Relaxed structures from a DFT study of these cases:
- bis(2,4-dimethylpentadienyl)ruthenium adsorbed on a full inhibitor layer of (dimethylamino)trimethylsilane (bound by SiMe3(NMe2) + H* → SiC3H9* + C2H7N; 2.8 per nm²) on amorphous SiO2 with 4.1 OH per nm²
- the reaction O-H* + Ru(dmpd)2 → O-Ru(dmpd)* + Hdmpd (Ru(dmpd)2 = bis(2,4-dimethylpentadienyl)ruthenium) at a full inhibitor layer of (dimethylamino)trimethylsilane (bound by SiMe3(NMe2) + H* → SiC3H9* + C2H7N; 2.8 per nm²) on amorphous SiO2 with 4.1 OH per nm²
- the reaction O-[C3H9Si]* + Ru(dmpd)2 → O-Ru(dmpd)* + [C3H9Si]dmpd (Ru(dmpd)2 = bis(2,4-dimethylpentadienyl)ruthenium) at a full inhibitor layer of (dimethylamino)trimethylsilane (bound by SiMe3(NMe2) + H* → SiC3H9* + C2H7N; 2.8 per nm²) on amorphous SiO2 with 4.1 OH per nm²
- bis(2,4-dimethylpentadienyl)ruthenium adsorbed on a full inhibitor layer of (dimethylamino)trimethylsilane (bound by SiMe3(NMe2) + H* → SiC3H9* + C2H7N; 2.8 per nm²), less one molecule per cell, on amorphous SiO2 with 4.1 OH per nm²
- the reaction O-H* + Ru(dmpd)2 → O-Ru(dmpd)* + Hdmpd (Ru(dmpd)2 = bis(2,4-dimethylpentadienyl)ruthenium) at a full inhibitor layer of (dimethylamino)trimethylsilane (bound by SiMe3(NMe2) + H* → SiC3H9* + C2H7N; 2.8 per nm²), less one molecule per cell, on amorphous SiO2 with 4.1 OH per nm²
- the reaction O-[C3H9Si]* + Ru(dmpd)2 → O-Ru(dmpd)* + [C3H9Si]dmpd (Ru(dmpd)2 = bis(2,4-dimethylpentadienyl)ruthenium) at a full inhibitor layer of (dimethylamino)trimethylsilane (bound by SiMe3(NMe2) + H* → SiC3H9* + C2H7N; 2.8 per nm²), less one molecule per cell, on amorphous SiO2 with 4.1 OH per nm²

They can include metastable forms and reference structures, such as a clean host or a free molecule. Learned potentials proposed many of the starting structures, and made any amorphous part.

A slab (C26H66O60RuSi33), relaxed in r2SCAN+rVV10 with the first 34 atoms held:
186
Lattice="12.0481 0 0 -0.1842 12.0409 0 0 0 32.5" pbc="T T F"
H 6.495 8.504 6
H 1.397 2.37 6.221
H 5.891 4.253 6.189
H 11.44 11.547 6.236
O 0.269 11.591 6.618
O 0.771 2.226 6.933
O 8.161 3.645 7.092
H 10.633 4.226 7.212
Si 6.606 3.958 7.436
Si 6.571 8.685 7.449
Si 0.771 0.764 7.654
O 7.192 10.182 7.744
H 2.94 4.14 7.884
Si 9.444 3.98 8.027
O 5.941 2.668 8.148
O 7.549 7.546 8.092
O 5.076 8.57 8.086
O 2.237 0.405 8.21
O 6.488 5.182 8.481
O 9.145 0.083 8.704
O 11.695 0.874 8.784
O 9.067 5.368 8.81
O 3.884 10.753 8.875
O 9.703 2.679 8.951
Si 7.654 6.183 8.968
Si 7.948 10.878 9.001
Si 3.326 0.06 9.347
Si 10.2 1.178 9.301
Si 4.285 9.267 9.312
O 8.806 9.659 9.647
O 2.968 8.441 9.835
O 6.863 11.426 10.101
O 5.329 9.28 10.562
O 2.308 11.819 10.685
Si 3.007 4.299 9.329
O 3.019 5.896 9.454
O 4.471 1.163 9.662
Si 5.356 2.518 9.658
O 4.372 3.744 9.989
O 1.795 3.603 10.152
O 7.301 6.456 10.516
Si 2.853 7.019 10.572
O 6.543 2.644 10.761
O 10.333 1.099 10.909
Si 9.211 9.491 11.215
O 1.41 6.772 11.275
O 10.681 10.049 11.513
O 11.746 3.256 11.574
O 4.143 7.028 11.573
Si 1.313 3.316 11.675
O 9.021 7.972 11.705
Si 7.109 11.48 11.718
O 9.044 3.181 11.76
Si 10.451 2.363 11.932
Si 7.69 7.078 11.943
Si 4.981 8.393 11.912
Si 7.597 2.468 11.974
Si 1.999 0.295 12.126
O 7.89 0.883 12.076
O 8.197 10.373 12.097
O 1.993 1.928 12.214
O 0.306 11.861 12.377
O 6.421 7.958 12.523
O 1.729 4.574 12.644
Si 1.181 6.113 12.749
Si 11.385 10.662 12.834
O 5.903 11.217 12.77
O 4.005 9.234 12.881
O 8.013 5.955 13.042
O 2.747 11.593 13.226
O 10.685 1.862 13.44
O 7.057 2.881 13.446
O 11.729 6.086 13.363
O 0.214 9.414 13.38
O 1.936 7.21 13.697
Si 3.357 10.269 13.943
O 10.337 11.321 13.906
Si 1.132 8.488 14.348
Si 5.914 11.329 14.413
Si 10.194 0.774 14.531
Si 8.337 6.147 14.633
H 6.648 7.586 14.739
O 6.066 0.853 14.794
O 8.641 1.148 14.83
Si 7.24 1.955 14.782
H 4.096 3.03 14.802
H 4.837 4.635 14.764
O 9.722 6.986 14.77
H 1.832 0.77 14.938
Si 11.258 6.517 14.883
O 2.282 9.489 14.876
O 4.509 10.745 14.947
O 7.104 10.535 15.139
O 7.092 6.949 15.309
C 4.376 3.889 15.417
O 8.639 4.783 15.404
O 0.101 7.805 15.387
H 7.951 4.18 15.74
H 1.584 2.296 15.77
H 3.457 4.323 15.818
O 10.95 0.936 15.934
C 1.709 1.221 15.922
O 11.528 5.322 15.913
H 11.785 10.244 15.952
O 6.979 2.886 16.082
H 9.641 9.415 16.214
H 2.64 1.057 16.466
Si 0.245 0.493 16.801
Si 5.535 3.412 16.79
Si 7.38 10.271 16.778
H 8.607 8.149 16.865
H 5.632 8.533 16.948
C 0.104 10.682 16.88
C 8.876 9.199 16.96
H 1.106 10.296 17.066
H 4.714 1.114 17.292
H 6.375 5.697 17.277
H 8.819 0.304 17.383
H 10.258 3.018 17.401
H 7.082 0.577 17.501
H 1.581 3.743 17.485
C 5.88 9.444 17.499
H 5.003 10.095 17.488
Si 11.552 5.14 17.564
H 11.502 10.316 17.676
C 7.686 11.884 17.664
H 1.93 5.446 17.821
C 4.849 2.042 17.852
H 9.262 4.377 17.908
C 5.986 4.858 17.858
H 9.313 9.354 17.95
C 10.239 3.908 18.033
C 1.238 4.625 18.029
H 11.903 7.538 18.106
H 3.875 2.344 18.248
H 10.186 7.121 18.151
H 5.099 5.21 18.39
C 11.188 6.765 18.395
H 2.964 8.999 18.424
C 0.117 1.126 18.547
H 6.061 9.161 18.539
H 0.204 2.206 18.637
H 6.731 4.576 18.608
H 5.504 1.837 18.702
H 7.717 11.677 18.74
H 4.157 7.675 18.82
H 11.222 0.818 19.007
H 0.93 0.675 19.125
H 10.336 3.594 19.075
H 1.304 4.407 19.099
H 2.331 10.571 19.062
C 2.528 9.521 19.264
H 11.242 6.644 19.481
C 4.241 7.4 19.86
H 11.572 9.339 19.9
H 3.588 0.321 20.008
H 5.189 6.926 20.099
C 1.6 8.881 20.133
H 5.278 10.989 20.062
C 3.119 6.901 20.598
C 0.344 9.574 20.586
H 0.477 10.657 20.572
C 1.874 7.58 20.657
H 3.087 4.79 20.882
C 5.047 10.539 21.024
C 3.417 0.268 21.083
Ru 3.526 8.996 21.13
H 2.342 0.295 21.274
H 1.139 7.172 21.348
H 3.859 1.167 21.522
C 3.293 5.688 21.473
H 0.042 9.269 21.589
H 5.926 10.248 21.581
C 3.897 11.093 21.674
H 4.321 5.609 21.826
H 2.622 5.687 22.334
C 3.251 10.471 22.774
C 4.714 8.471 22.894
H 5.677 8.961 22.869
H 2.317 10.923 23.098
H 4.765 7.431 23.205
C 3.544 9.174 23.297
H 1.527 8.895 24.039
H 2.562 7.459 24.131
C 2.543 8.544 24.227
H 2.797 8.782 25.265

A slab (C26H66O60RuSi33), relaxed in r2SCAN+rVV10 with the first 34 atoms held:
186
Lattice="12.0481 0 0 -0.1842 12.0409 0 0 0 32.5" pbc="T T F"
H 6.495 8.504 6
H 1.397 2.37 6.221
H 5.891 4.253 6.189
H 11.44 11.547 6.236
O 0.269 11.591 6.618
O 0.771 2.226 6.933
O 8.161 3.645 7.092
H 10.633 4.226 7.212
Si 6.606 3.958 7.436
Si 6.571 8.685 7.449
Si 0.771 0.764 7.654
O 7.192 10.182 7.744
H 2.94 4.14 7.884
Si 9.444 3.98 8.027
O 5.941 2.668 8.148
O 7.549 7.546 8.092
O 5.076 8.57 8.086
O 2.237 0.405 8.21
O 6.488 5.182 8.481
O 9.145 0.083 8.704
O 11.695 0.874 8.784
O 9.067 5.368 8.81
O 3.884 10.753 8.875
O 9.703 2.679 8.951
Si 7.654 6.183 8.968
Si 7.948 10.878 9.001
Si 3.326 0.06 9.347
Si 10.2 1.178 9.301
Si 4.285 9.267 9.312
O 8.806 9.659 9.647
O 2.968 8.441 9.835
O 6.863 11.426 10.101
O 5.329 9.28 10.562
O 2.308 11.819 10.685
Si 3.003 4.301 9.327
O 3 5.896 9.465
O 4.467 1.165 9.662
Si 5.35 2.522 9.653
O 4.37 3.749 9.986
O 1.794 3.591 10.142
O 7.302 6.457 10.515
Si 2.84 7.022 10.581
O 6.542 2.649 10.745
O 10.333 1.105 10.909
Si 9.215 9.501 11.217
O 1.396 6.774 11.29
O 10.685 10.052 11.534
O 11.748 3.262 11.564
O 4.135 7.031 11.579
O 9.039 3.199 11.739
Si 1.316 3.311 11.667
O 9.025 7.98 11.7
Si 7.111 11.492 11.718
Si 10.445 2.381 11.918
Si 7.696 7.085 11.938
Si 4.984 8.39 11.908
Si 7.595 2.481 11.956
Si 2.006 0.29 12.134
O 7.895 0.897 12.065
O 8.197 10.383 12.096
O 2 1.926 12.208
O 0.308 11.871 12.387
O 6.424 7.955 12.521
O 1.734 4.567 12.635
Si 1.178 6.101 12.764
O 5.907 11.24 12.775
O 4.022 9.25 12.869
Si 11.381 10.68 12.855
O 8.034 5.968 13.036
O 2.742 11.592 13.253
O 10.664 1.899 13.433
O 7.036 2.907 13.416
O 11.745 6.049 13.431
O 0.222 9.445 13.419
O 1.933 7.204 13.699
Si 3.381 10.265 13.949
O 10.32 11.364 13.9
Si 1.146 8.49 14.354
Si 5.922 11.361 14.417
Si 10.157 0.815 14.518
H 4.201 3.51 14.562
Si 8.363 6.163 14.623
H 1.448 2.082 14.693
H 5.091 5.031 14.714
O 6.032 0.888 14.784
O 8.602 1.188 14.813
Si 7.201 1.997 14.764
O 9.735 7.025 14.773
H 6.662 7.59 14.754
Si 11.264 6.537 14.932
O 2.341 9.434 14.87
O 4.535 10.736 14.958
O 7.139 10.603 15.133
C 4.511 4.287 15.266
O 7.121 6.953 15.313
H 1.05 11.347 15.305
O 8.674 4.785 15.367
O 0.121 7.825 15.412
H 0.697 3.368 15.634
H 3.604 4.778 15.632
C 1.26 2.436 15.711
H 7.98 4.193 15.708
O 10.889 0.99 15.931
O 6.931 2.955 16.044
O 11.465 5.383 16.022
H 2.232 2.654 16.155
H 9.465 8.874 16.206
H 10.023 10.54 16.348
C 0.998 11.533 16.376
Si 0.337 1.113 16.633
Si 5.499 3.594 16.681
Si 7.593 10.405 16.738
C 9.341 9.8 16.767
H 0.463 10.695 16.831
H 2.025 11.526 16.75
H 4.322 1.414 16.923
H 6.379 8.247 17.057
H 8.408 0.705 17.38
H 10.011 3.129 17.431
H 6.569 5.715 17.403
H 2.013 7.91 17.48
H 6.669 0.433 17.561
C 4.586 2.245 17.581
C 6.416 9.216 17.553
H 5.404 9.629 17.584
Si 11.292 5.263 17.677
C 7.468 12.015 17.673
H 9.647 9.617 17.801
H 1.296 3.873 17.899
H 8.989 4.478 17.907
C 6.005 4.914 17.885
H 2.783 9.428 17.933
H 3.666 2.646 18.017
C 9.963 4.016 18.065
H 1.637 5.591 18.132
H 9.753 7.161 18.058
H 11.43 7.721 18.066
C 0.92 4.794 18.342
H 5.109 5.363 18.324
H 3.578 7.884 18.29
C 2.616 8.399 18.254
H 5.189 1.855 18.403
C 10.769 6.909 18.374
C 0.125 1.358 18.463
H 6.744 9.049 18.583
H 6.602 4.503 18.702
H 7.605 11.802 18.738
H 11.734 2.305 18.762
H 11.541 0.553 18.851
H 1.103 1.272 18.946
H 10.015 3.699 19.11
H 0.955 10.205 19.252
H 0.891 4.663 19.427
H 3.858 11.657 19.355
H 10.779 6.875 19.467
C 1.915 8.312 19.582
H 5.44 7.534 19.912
C 1.047 9.383 19.96
H 5.189 9.853 20.08
H 2.951 6.547 20.174
H 2.874 0.395 20.441
C 3.689 12.001 20.378
C 2.152 7.222 20.469
H 4.586 0.765 20.587
H 0.345 11.753 20.903
H 1.334 6.722 20.968
C 5.473 7.429 20.997
C 4.704 9.803 21.051
H 5.053 6.462 21.271
H 6.525 7.423 21.301
C 0.526 9.617 21.261
H 10.888 10.923 21.304
C 3.847 10.897 21.388
Ru 2.646 9.094 21.469
C -0.088 10.967 21.522
C 4.757 8.546 21.711
H 0.449 7.658 22.257
C 0.702 8.703 22.349
C 3.116 10.908 22.608
H 0.017 11.243 22.57
H 2.367 11.69 22.697
C 4.037 8.269 22.916
H 3.971 7.217 23.173
H 0.47 9.115 23.326
H 3.591 10.657 23.545
H 4.11 8.914 23.778

A slab (C26H66O60RuSi33), relaxed in r2SCAN+rVV10 with the first 34 atoms held:
186
Lattice="12.0481 0 0 -0.1842 12.0409 0 0 0 32.5" pbc="T T F"
H 6.495 8.504 6
H 1.397 2.37 6.221
H 5.891 4.253 6.189
H 11.44 11.547 6.236
O 0.269 11.591 6.618
O 0.771 2.226 6.933
O 8.161 3.645 7.092
H 10.633 4.226 7.212
Si 6.606 3.958 7.436
Si 6.571 8.685 7.449
Si 0.771 0.764 7.654
O 7.192 10.182 7.744
H 2.94 4.14 7.884
Si 9.444 3.98 8.027
O 5.941 2.668 8.148
O 7.549 7.546 8.092
O 5.076 8.57 8.086
O 2.237 0.405 8.21
O 6.488 5.182 8.481
O 9.145 0.083 8.704
O 11.695 0.874 8.784
O 9.067 5.368 8.81
O 3.884 10.753 8.875
O 9.703 2.679 8.951
Si 7.654 6.183 8.968
Si 7.948 10.878 9.001
Si 3.326 0.06 9.347
Si 10.2 1.178 9.301
Si 4.285 9.267 9.312
O 8.806 9.659 9.647
O 2.968 8.441 9.835
O 6.863 11.426 10.101
O 5.329 9.28 10.562
O 2.308 11.819 10.685
Si 3.007 4.297 9.328
O 3.021 5.894 9.453
O 4.471 1.162 9.662
Si 5.356 2.518 9.657
O 4.372 3.743 9.989
O 1.795 3.599 10.149
O 7.297 6.458 10.514
Si 2.854 7.017 10.57
O 6.545 2.644 10.757
O 10.334 1.101 10.91
Si 9.207 9.492 11.216
O 1.411 6.767 11.272
O 10.678 10.047 11.518
O 11.748 3.255 11.578
O 4.143 7.029 11.573
Si 1.317 3.31 11.674
O 9.018 7.972 11.704
Si 7.106 11.484 11.718
O 9.044 3.183 11.765
Si 10.451 2.364 11.935
Si 7.688 7.079 11.94
Si 4.982 8.392 11.911
Si 7.597 2.47 11.973
Si 2 0.29 12.13
O 7.894 0.885 12.074
O 8.188 10.371 12.097
O 1.994 1.923 12.213
O 0.307 11.855 12.381
O 6.421 7.957 12.525
O 1.741 4.567 12.64
Si 1.189 6.104 12.746
Si 11.382 10.66 12.839
O 5.895 11.236 12.768
O 4.01 9.239 12.876
O 8.012 5.952 13.033
O 2.744 11.594 13.239
O 10.683 1.863 13.445
O 7.043 2.884 13.44
O 11.741 6.071 13.367
O 0.21 9.412 13.392
O 1.944 7.205 13.688
Si 3.363 10.267 13.946
O 10.328 11.326 13.901
Si 1.138 8.478 14.344
Si 5.909 11.344 14.412
Si 10.178 0.776 14.529
Si 8.351 6.139 14.62
H 6.666 7.58 14.742
O 6.049 0.866 14.802
O 8.625 1.16 14.824
Si 7.223 1.969 14.783
H 4.107 3.196 14.795
H 4.881 4.787 14.81
O 9.734 6.982 14.753
Si 11.267 6.506 14.884
O 2.297 9.47 14.869
H 1.895 0.997 14.954
O 4.515 10.738 14.955
O 7.115 10.559 15.117
O 7.121 6.951 15.312
C 4.404 4.029 15.438
O 8.654 4.767 15.374
O 0.115 7.792 15.39
H 1.302 2.535 15.575
H 7.964 4.175 15.725
O 10.916 0.918 15.943
C 1.622 1.531 15.866
H 3.49 4.466 15.852
O 11.506 5.311 15.918
H 0.075 10.373 15.909
O 6.966 2.91 16.077
H 9.862 9.982 16.144
H 9.086 8.438 16.449
H 2.529 1.622 16.465
Si 7.5 10.305 16.731
Si 0.271 0.637 16.78
Si 5.547 3.485 16.799
C 9.143 9.471 16.785
C 0.359 10.844 16.848
H 5.96 8.359 16.95
H 1.403 10.594 17.045
H 4.62 1.223 17.272
H 6.479 5.73 17.321
H 8.639 0.484 17.369
H 10.196 2.984 17.373
H 6.882 0.48 17.546
H 1.48 3.745 17.527
C 6.159 9.275 17.508
Si 11.461 5.129 17.573
H 2.096 7.8 17.599
H 5.225 9.835 17.597
H 11.791 10.39 17.625
C 7.598 11.917 17.662
C 4.813 2.132 17.846
H 1.833 5.446 17.846
H 9.534 9.478 17.806
H 9.174 4.333 17.857
C 6.052 4.901 17.888
C 10.154 3.875 18.002
H 11.62 7.575 18.036
C 1.141 4.63 18.069
H 9.957 6.994 18.172
H 2.92 9.245 18.183
H 3.866 2.471 18.276
H 5.17 5.28 18.416
C 11.001 6.744 18.378
H 3.662 7.653 18.4
C 2.717 8.197 18.411
C 0.101 1.197 18.544
H 6.477 8.982 18.513
H 6.774 4.583 18.645
H 5.476 1.878 18.676
H 0.095 2.274 18.688
H 7.698 11.689 18.729
H 11.239 0.786 18.99
H 10.229 3.564 19.047
H 0.952 0.791 19.102
H 1.215 4.428 19.14
H 11.117 6.672 19.463
H 0.999 9.898 19.472
H 3.808 11.429 19.572
C 2.016 8.026 19.732
H 5.582 7.375 20.011
C 1.117 9.056 20.15
H 5.223 9.665 20.238
H 3.103 6.27 20.253
C 2.285 6.911 20.574
C 3.641 11.744 20.605
H 2.811 0.095 20.694
H 4.509 0.531 20.819
H 1.484 6.371 21.06
C 5.614 7.233 21.092
H 0.293 11.359 21.129
C 4.753 9.573 21.213
H 5.219 6.245 21.329
H 6.664 7.243 21.402
C 0.589 9.23 21.457
Ru 2.73 8.774 21.637
H 10.892 10.45 21.57
C 3.86 10.623 21.587
C 4.863 8.302 21.842
C -0.081 10.546 21.753
H 0.591 7.242 22.395
C 0.801 8.294 22.517
C 3.146 10.575 22.817
H 0.044 10.818 22.801
H 2.367 11.324 22.935
C 4.173 7.966 23.048
H 4.156 6.905 23.28
H 0.555 8.667 23.507
H 3.647 10.327 23.742
H 4.226 8.593 23.924

A slab (C12H44O60Si33), relaxed in r2SCAN+rVV10 with the first 34 atoms held:
149
Lattice="12.0481 0 0 -0.1842 12.0409 0 0 0 27.5" pbc="T T F"
H 6.495 8.504 6
H 1.397 2.37 6.221
H 5.891 4.253 6.189
H 11.44 11.547 6.235
O 0.269 11.591 6.618
O 0.771 2.226 6.933
O 8.161 3.645 7.092
H 10.633 4.226 7.212
Si 6.606 3.958 7.436
Si 6.571 8.685 7.449
Si 0.771 0.764 7.654
O 7.192 10.182 7.743
H 2.94 4.14 7.884
Si 9.444 3.98 8.027
O 5.941 2.668 8.148
O 7.549 7.546 8.092
O 5.076 8.57 8.086
O 2.237 0.405 8.21
O 6.488 5.182 8.481
O 9.145 0.083 8.704
O 11.695 0.874 8.784
O 9.067 5.368 8.81
O 3.884 10.753 8.875
O 9.703 2.679 8.951
Si 7.654 6.183 8.968
Si 7.948 10.878 9
Si 3.326 0.06 9.347
Si 10.2 1.178 9.301
Si 4.285 9.267 9.312
O 8.806 9.659 9.647
O 2.968 8.441 9.835
O 6.863 11.426 10.101
O 5.329 9.28 10.562
O 2.308 11.819 10.685
Si 3.008 4.298 9.329
O 3.026 5.894 9.454
O 4.472 1.161 9.663
Si 5.358 2.517 9.658
O 4.372 3.74 9.991
O 1.793 3.604 10.151
O 7.296 6.458 10.514
Si 2.856 7.018 10.57
O 6.546 2.644 10.76
O 10.334 1.097 10.91
Si 9.209 9.49 11.215
O 1.412 6.768 11.271
O 10.68 10.046 11.51
O 11.748 3.25 11.583
O 4.143 7.03 11.575
Si 1.316 3.313 11.675
O 9.019 7.971 11.704
Si 7.107 11.48 11.719
O 9.048 3.178 11.769
Si 10.454 2.356 11.94
Si 7.686 7.08 11.94
Si 4.98 8.394 11.912
Si 7.599 2.467 11.974
Si 1.998 0.294 12.127
O 7.893 0.882 12.075
O 8.193 10.371 12.097
O 1.997 1.927 12.212
O 0.304 11.861 12.375
O 6.421 7.962 12.524
O 1.734 4.57 12.643
Si 1.186 6.108 12.744
Si 11.387 10.658 12.83
O 5.9 11.226 12.772
O 4.006 9.241 12.877
O 8.004 5.955 13.037
O 2.742 11.597 13.236
O 10.687 1.851 13.449
O 7.053 2.879 13.445
O 11.733 6.085 13.356
O 0.224 9.412 13.37
O 1.942 7.203 13.693
Si 3.358 10.271 13.943
O 10.334 11.311 13.9
Si 1.139 8.484 14.337
Si 5.909 11.336 14.416
Si 10.187 0.759 14.533
Si 8.341 6.153 14.622
O 9.725 6.996 14.748
O 6.058 0.859 14.802
O 8.634 1.144 14.827
Si 7.236 1.958 14.784
H 4.149 3.167 14.762
H 4.899 4.768 14.779
H 6.672 7.615 14.751
Si 11.258 6.524 14.871
O 2.289 9.479 14.87
H 1.887 0.937 14.953
O 4.508 10.744 14.953
O 7.1 10.54 15.135
O 7.114 6.969 15.313
C 4.425 4.007 15.405
O 8.647 4.789 15.39
O 0.103 7.81 15.379
H 1.307 2.484 15.563
H 7.963 4.18 15.724
H 3.5 4.433 15.803
O 10.927 0.886 15.947
C 1.628 1.482 15.862
O 11.507 5.33 15.906
H 0.057 10.294 16.047
O 6.983 2.9 16.079
H 9.816 9.952 16.205
H 2.544 1.577 16.446
H 9.025 8.413 16.505
Si 0.278 0.614 16.799
Si 5.556 3.48 16.783
C 9.087 9.445 16.84
Si 7.452 10.297 16.761
C 0.359 10.823 16.949
H 5.933 8.347 17.012
H 1.406 10.583 17.145
H 4.626 1.223 17.268
H 6.513 5.715 17.289
H 8.638 0.46 17.367
H 10.23 3.016 17.377
H 6.881 0.507 17.533
H 1.545 3.807 17.502
C 6.08 9.297 17.528
H 5.134 9.843 17.518
Si 11.494 5.158 17.559
C 7.578 11.922 17.666
C 4.807 2.139 17.834
H 1.858 5.521 17.784
H 11.807 10.42 17.767
H 9.215 4.366 17.87
C 6.063 4.902 17.861
H 9.468 9.455 17.864
C 10.194 3.906 18.008
C 1.19 4.691 18.034
H 11.713 7.589 18.063
H 3.85 2.486 18.235
H 10.031 7.061 18.16
H 5.184 5.307 18.372
C 11.061 6.773 18.38
C 0.104 1.243 18.542
H 0.152 2.323 18.644
H 6.771 4.579 18.628
H 6.327 9.072 18.57
H 5.451 1.897 18.682
H 7.666 11.71 18.736
H 11.211 0.901 18.98
H 0.917 0.812 19.134
H 10.278 3.592 19.051
H 1.285 4.502 19.107
H 11.147 6.669 19.465

A slab (C23H58O60RuSi32), relaxed in r2SCAN+rVV10 with the first 34 atoms held:
174
Lattice="12.0481 0 0 -0.1842 12.0409 0 0 0 30" pbc="T T F"
H 6.495 8.504 6
H 1.397 2.37 6.221
H 5.891 4.253 6.189
H 11.44 11.547 6.236
O 0.269 11.591 6.618
O 0.771 2.226 6.933
O 8.161 3.645 7.092
H 10.633 4.226 7.212
Si 6.606 3.958 7.436
Si 6.571 8.685 7.449
Si 0.771 0.764 7.654
O 7.192 10.182 7.744
H 2.94 4.14 7.884
Si 9.444 3.98 8.027
O 5.941 2.668 8.148
O 7.549 7.546 8.092
O 5.076 8.57 8.086
O 2.237 0.405 8.21
O 6.488 5.182 8.481
O 9.145 0.083 8.704
O 11.695 0.874 8.784
O 9.067 5.368 8.81
O 3.884 10.753 8.875
O 9.703 2.679 8.951
Si 7.654 6.183 8.968
Si 7.948 10.878 9.001
Si 3.326 0.06 9.346
Si 10.2 1.178 9.301
Si 4.285 9.267 9.312
O 8.806 9.659 9.647
O 2.968 8.441 9.835
O 6.863 11.426 10.101
O 5.329 9.28 10.562
O 2.308 11.819 10.685
Si 3.014 4.302 9.327
O 3.046 5.899 9.449
O 4.472 1.16 9.662
Si 5.357 2.515 9.657
O 4.373 3.739 9.991
O 1.796 3.621 10.15
O 7.289 6.454 10.516
Si 2.863 7.018 10.567
O 6.542 2.641 10.76
O 10.335 1.098 10.907
Si 9.214 9.478 11.21
O 1.416 6.773 11.254
O 10.694 10.015 11.491
O 11.737 3.273 11.552
O 4.14 7.037 11.583
Si 1.304 3.326 11.669
O 9.008 7.961 11.705
Si 7.115 11.473 11.721
O 9.04 3.184 11.754
Si 10.451 2.371 11.918
Si 7.669 7.079 11.943
Si 4.971 8.406 11.919
Si 7.598 2.461 11.969
Si 1.999 0.297 12.13
O 7.896 0.878 12.068
O 8.207 10.368 12.091
O 1.974 1.931 12.201
O 0.314 11.837 12.369
O 6.411 7.969 12.53
O 1.707 4.582 12.646
Si 1.179 6.13 12.73
Si 11.385 10.641 12.814
O 5.924 11.208 12.792
O 3.987 9.256 12.875
O 7.972 5.953 13.05
O 11.716 6.15 13.313
O 2.746 11.626 13.257
O 10.699 1.873 13.423
O 7.065 2.867 13.445
O 0.194 9.395 13.392
O 1.945 7.217 13.684
O 10.309 11.309 13.843
Si 3.355 10.287 13.955
Si 1.133 8.483 14.347
Si 5.936 11.313 14.439
Si 10.215 0.754 14.489
Si 8.334 6.171 14.625
H 4.307 3.444 14.744
O 9.698 7.048 14.708
O 6.09 0.84 14.821
O 8.666 1.131 14.808
Si 7.265 1.94 14.78
Si 11.227 6.55 14.838
H 6.639 7.59 14.821
H 1.863 1.693 14.944
H 5.127 5.003 14.906
O 2.266 9.504 14.878
O 4.524 10.725 14.96
O 7.129 10.521 15.161
H 0.924 3.157 15.293
O 8.709 4.81 15.402
O 7.099 6.932 15.355
O 0.121 7.768 15.394
C 4.601 4.219 15.457
C 1.428 2.298 15.743
H 8.043 4.162 15.717
O 11.379 5.298 15.845
O 11.016 0.855 15.858
H 3.685 4.651 15.868
H 10.555 4.79 15.92
O 7.061 2.9 16.067
H 9.989 10.113 16.246
H 2.253 2.684 16.345
H 9.26 8.524 16.464
H 2.375 7.181 16.628
H 1.288 11.196 16.586
Si 0.259 1.308 16.793
Si 5.664 3.519 16.812
H 4.098 6.887 16.843
C 9.261 9.548 16.833
Si 7.582 10.324 16.772
H 4.513 1.327 17.058
H 1.42 5.177 17.195
H 6.197 8.295 17.173
H 8.675 0.544 17.329
C 3.176 7.165 17.366
C 0.879 11.788 17.409
H 6.92 0.503 17.531
H 6.729 5.655 17.486
C 6.282 9.288 17.613
H 5.306 9.776 17.557
C 4.789 2.15 17.72
C 7.652 11.967 17.651
H 3.312 8.171 17.766
H 11.232 3.269 17.864
H 0.703 8.307 17.94
H 9.611 9.535 17.869
H 0.165 11.159 17.946
C 6.301 4.792 18
C 1.947 5.091 18.139
H 1.703 12.017 18.09
C 11.626 2.308 18.205
H 3.872 2.554 18.158
H 2.138 4.071 18.436
C 2.874 6.142 18.426
H 5.393 1.755 18.54
H 11.231 7.508 18.504
H 7.07 4.358 18.646
H 5.49 5.148 18.64
H 10.823 1.766 18.71
H 6.536 9.164 18.67
H 7.773 11.771 18.722
C 0.188 7.809 18.757
H 0.348 2.535 18.947
H 10.599 5.975 19.262
H 2.095 9.565 19.424
C 3.414 6.368 19.722
H 4.013 7.27 19.837
Ru 1.211 6.203 19.854
C 11.201 5.526 20.038
C 0.526 8.249 20.066
H 2.42 3.728 20.2
H 10.996 4.47 20.183
C 1.43 9.434 20.278
H 0.837 10.351 20.364
C 2.197 4.539 20.88
C 3.023 5.7 20.925
C 11.547 6.236 21.23
C 0.082 7.532 21.222
H 2.032 9.335 21.183
H 1.818 4.2 21.841
C 3.458 6.293 22.238
H 3.623 7.37 22.168
H 0.417 7.911 22.184
H 11.568 4.454 22.428
C 11.458 5.53 22.557
H 4.391 5.827 22.569
H 10.47 5.705 22.994
H 2.71 6.103 23.008
H 0.159 5.878 23.27
